Relaxed structures: P6/mmm Li3N(10-10) on Fd-3m Si(110)

3 cells of Li3N(10-10) on 2 of Si(110), with [0001] along [1-10]; the film is strained by +0.3% and −0.3% in the plane and +0.3% along its normal. The learned potential PET-MAD placed the film on the substrate, for up to three pairs of terminations. DFT then relaxed up to 6 Å on each side of the interface, with the rest of the substrate held and the rest of the film rigid, and the same atoms of each slab alone.

The interface (4 H, 72 Li, 24 N and 48 Si atoms), relaxed in r2SCAN+rVV10:
148
Lattice="3.8403 0 0 0 10.862 0 0 0 61.44" pbc="T T F"
H 0.008 2.223 6.668
H 1.932 4.58 6.668
H 0.008 7.654 6.668
H 1.932 10.011 6.668
Si 1.927 0.02 7.883
Si 0.008 1.355 7.884
Si 1.927 5.451 7.883
Si 0.008 6.786 7.884
Si 0.006 2.723 9.784
Si 1.927 4.077 9.783
Si 0.006 8.154 9.784
Si 1.927 9.508 9.783
Si 1.922 0.004 11.698
Si 0.004 1.359 11.696
Si 1.922 5.435 11.698
Si 0.004 6.79 11.696
Si 0 2.716 13.611
Si 1.92 4.073 13.611
Si 0 8.146 13.611
Si 1.92 9.504 13.611
Si 1.92 0 15.531
Si 0 1.358 15.531
Si 1.92 5.431 15.531
Si 0 6.789 15.531
Si 0 2.716 17.451
Si 1.92 4.073 17.451
Si 0 8.146 17.451
Si 1.92 9.504 17.451
Si 1.92 0 19.371
Si 0 1.358 19.371
Si 1.92 5.431 19.371
Si 0 6.789 19.371
Si 0 2.716 21.292
Si 1.92 4.073 21.292
Si 0 8.146 21.292
Si 1.92 9.504 21.292
Si 1.92 0 23.212
Si 0 1.358 23.212
Si 1.92 5.431 23.212
Si 0 6.789 23.212
Si 3.839 2.748 25.115
Si 1.919 9.443 25.092
Si 1.919 4.125 25.177
Si 3.839 8.098 25.179
Si 3.839 1.191 26.901
Si 1.919 10.722 27.037
Si 1.919 5.507 27.108
Si 3.839 6.872 27.232
Si 3.838 2.966 28.333
Si 1.917 4.062 29.006
Si 1.917 9.619 29.106
Si 3.837 8.203 29.276
Li 3.836 0.578 29.786
Li 3.837 5.487 30.45
N 3.837 7.503 30.866
Li 3.837 2.828 30.953
Li 1.917 7.5 30.957
Li 3.837 9.736 31.409
Li 1.916 0.827 31.586
N 3.837 0.932 31.72
Li 1.917 4.329 31.942
N 3.837 4.388 32.063
Li 3.837 6.272 32.609
Li 3.836 2.559 33.077
Li 3.835 0.349 33.62
Li 3.835 4.547 33.961
Li 3.834 8.29 33.967
Li 1.914 6.386 34.848
N 3.834 6.445 34.859
Li 1.914 2.693 34.998
Li 1.914 9.953 35.016
N 3.834 2.775 35.067
N 3.834 9.911 35.051
Li 3.833 0.931 36.003
Li 3.833 4.551 36.003
Li 3.833 8.172 36.003
Li 3.833 2.741 37.048
Li 3.833 6.362 37.048
Li 3.833 9.982 37.048
Li 1.911 0.93 38.093
N 3.83 0.93 38.094
Li 1.911 4.551 38.093
N 3.83 4.551 38.094
Li 1.911 8.172 38.093
N 3.83 8.172 38.094
Li 3.833 2.741 39.139
Li 3.833 6.362 39.139
Li 3.833 9.982 39.139
Li 3.833 0.931 40.184
Li 3.833 4.551 40.184
Li 3.833 8.172 40.184
Li 1.911 2.741 41.229
N 3.83 2.741 41.23
Li 1.911 6.361 41.229
N 3.83 6.361 41.23
Li 1.911 9.982 41.229
N 3.83 9.982 41.23
Li 3.833 0.931 42.275
Li 3.833 4.551 42.275
Li 3.833 8.172 42.275
Li 3.833 2.741 43.32
Li 3.833 6.362 43.32
Li 3.833 9.982 43.32
Li 1.911 0.93 44.365
N 3.83 0.93 44.365
Li 1.911 4.551 44.365
N 3.83 4.551 44.365
Li 1.911 8.172 44.365
N 3.83 8.172 44.365
Li 3.833 2.741 45.41
Li 3.833 6.362 45.41
Li 3.833 9.982 45.41
Li 3.833 0.931 46.456
Li 3.833 4.551 46.456
Li 3.833 8.172 46.456
Li 1.911 2.741 47.501
N 3.83 2.741 47.501
Li 1.911 6.361 47.501
N 3.83 6.361 47.501
Li 1.911 9.982 47.501
N 3.83 9.982 47.501
Li 3.833 0.931 48.546
Li 3.833 4.551 48.546
Li 3.833 8.172 48.546
Li 3.833 2.741 49.592
Li 3.833 6.362 49.592
Li 3.833 9.982 49.592
Li 1.908 0.928 50.615
N 3.826 0.929 50.616
Li 1.908 4.549 50.615
N 3.826 4.55 50.616
Li 1.908 8.17 50.615
N 3.826 8.17 50.616
Li 3.822 2.737 51.657
Li 3.822 6.358 51.657
Li 3.822 9.979 51.657
Li 3.834 0.926 52.678
Li 3.834 4.546 52.678
Li 3.834 8.167 52.678
N 3.829 2.737 53.717
N 3.829 6.357 53.717
N 3.829 9.978 53.717
Li 1.91 2.735 53.774
Li 1.91 6.356 53.774
Li 1.91 9.976 53.774
Li 3.83 0.923 54.769
Li 3.83 4.544 54.769
Li 3.83 8.165 54.769

The strained slab of P6/mmm Li3N(10-10) alone (72 Li and 24 N atoms), relaxed in r2SCAN+rVV10:
96
Lattice="3.8403 0 0 0 10.862 0 0 0 38.4" pbc="T T F"
Li 3.833 2.721 7.229
Li 3.833 6.336 7.23
Li 3.834 9.957 7.232
Li 1.912 0.905 8.223
Li 1.911 4.526 8.225
Li 1.911 8.147 8.227
N 3.831 0.909 8.28
N 3.83 4.531 8.281
N 3.83 8.151 8.282
Li 3.828 2.717 9.325
Li 3.826 6.34 9.322
Li 3.827 9.96 9.322
Li 0.002 0.908 10.339
Li 0 4.533 10.337
Li 0.002 8.151 10.338
Li 1.915 2.719 11.385
N 3.835 2.721 11.381
Li 1.915 6.34 11.384
N 3.834 6.342 11.38
Li 1.916 9.96 11.386
N 3.835 9.962 11.382
Li 3.834 0.91 12.405
Li 3.834 4.53 12.405
Li 3.834 8.151 12.405
Li 3.834 2.72 13.45
Li 3.834 6.341 13.45
Li 3.834 9.961 13.45
Li 1.912 0.909 14.495
N 3.831 0.909 14.496
Li 1.912 4.53 14.495
N 3.831 4.53 14.496
Li 1.912 8.151 14.495
N 3.831 8.151 14.496
Li 3.834 2.72 15.541
Li 3.834 6.341 15.541
Li 3.834 9.961 15.541
Li 3.834 0.91 16.586
Li 3.834 4.53 16.586
Li 3.834 8.151 16.586
Li 1.912 2.72 17.631
N 3.831 2.72 17.632
Li 1.912 6.34 17.631
N 3.831 6.34 17.632
Li 1.912 9.961 17.631
N 3.831 9.961 17.632
Li 3.834 0.91 18.677
Li 3.834 4.53 18.677
Li 3.834 8.151 18.677
Li 3.834 2.72 19.722
Li 3.834 6.341 19.722
Li 3.834 9.961 19.722
Li 1.912 0.909 20.767
N 3.831 0.909 20.767
Li 1.912 4.53 20.767
N 3.831 4.53 20.767
Li 1.912 8.151 20.767
N 3.831 8.151 20.767
Li 3.834 2.72 21.812
Li 3.834 6.341 21.812
Li 3.834 9.961 21.812
Li 3.834 0.91 22.858
Li 3.834 4.53 22.858
Li 3.834 8.151 22.858
Li 1.912 2.72 23.903
N 3.831 2.72 23.903
Li 1.912 6.34 23.903
N 3.831 6.34 23.903
Li 1.912 9.961 23.903
N 3.831 9.961 23.903
Li 3.834 0.91 24.948
Li 3.834 4.53 24.948
Li 3.834 8.151 24.948
Li 3.834 2.72 25.994
Li 3.834 6.341 25.994
Li 3.834 9.961 25.994
Li 1.909 0.907 27.017
N 3.826 0.908 27.018
Li 1.909 4.528 27.017
N 3.826 4.528 27.018
Li 1.909 8.149 27.017
N 3.826 8.149 27.018
Li 3.823 2.716 28.059
Li 3.823 6.337 28.059
Li 3.823 9.958 28.059
Li 3.835 0.905 29.08
Li 3.835 4.526 29.08
Li 3.835 8.146 29.08
N 3.83 2.716 30.119
N 3.83 6.336 30.119
N 3.83 9.957 30.119
Li 1.911 2.714 30.176
Li 1.911 6.335 30.176
Li 1.911 9.955 30.176
Li 3.831 0.902 31.171
Li 3.831 4.523 31.171
Li 3.831 8.143 31.171
